Relaxed structures from a DFT study of a free-standing (100) film of 6 cation layers cut from rock salt (Fm-3m) GaN; bare

They can include metastable forms, forms that only their symmetry keeps from distorting, and reference structures, such as a clean host or a free molecule. Many lattices were held, and may come from another functional. Learned potentials proposed many of the starting structures, and made any amorphous part.

A film (6 Ga and 6 N atoms), relaxed in r2SCAN+rVV10:
12
Lattice="2.9824 0 0 0 2.9824 0 0 0 24.6" pbc="T T F"
N 0.021 0.012 7.025
Ga 1.512 1.503 7.08
Ga 0.021 0.011 9.133
N 1.512 1.503 9.146
N 0.021 0.012 11.246
Ga 1.512 1.503 11.249
Ga 0.021 0.012 13.35
N 1.513 1.503 13.354
N 0.022 0.012 15.454
Ga 1.513 1.504 15.467
Ga 0.023 0.012 17.52
N 1.513 1.503 17.575
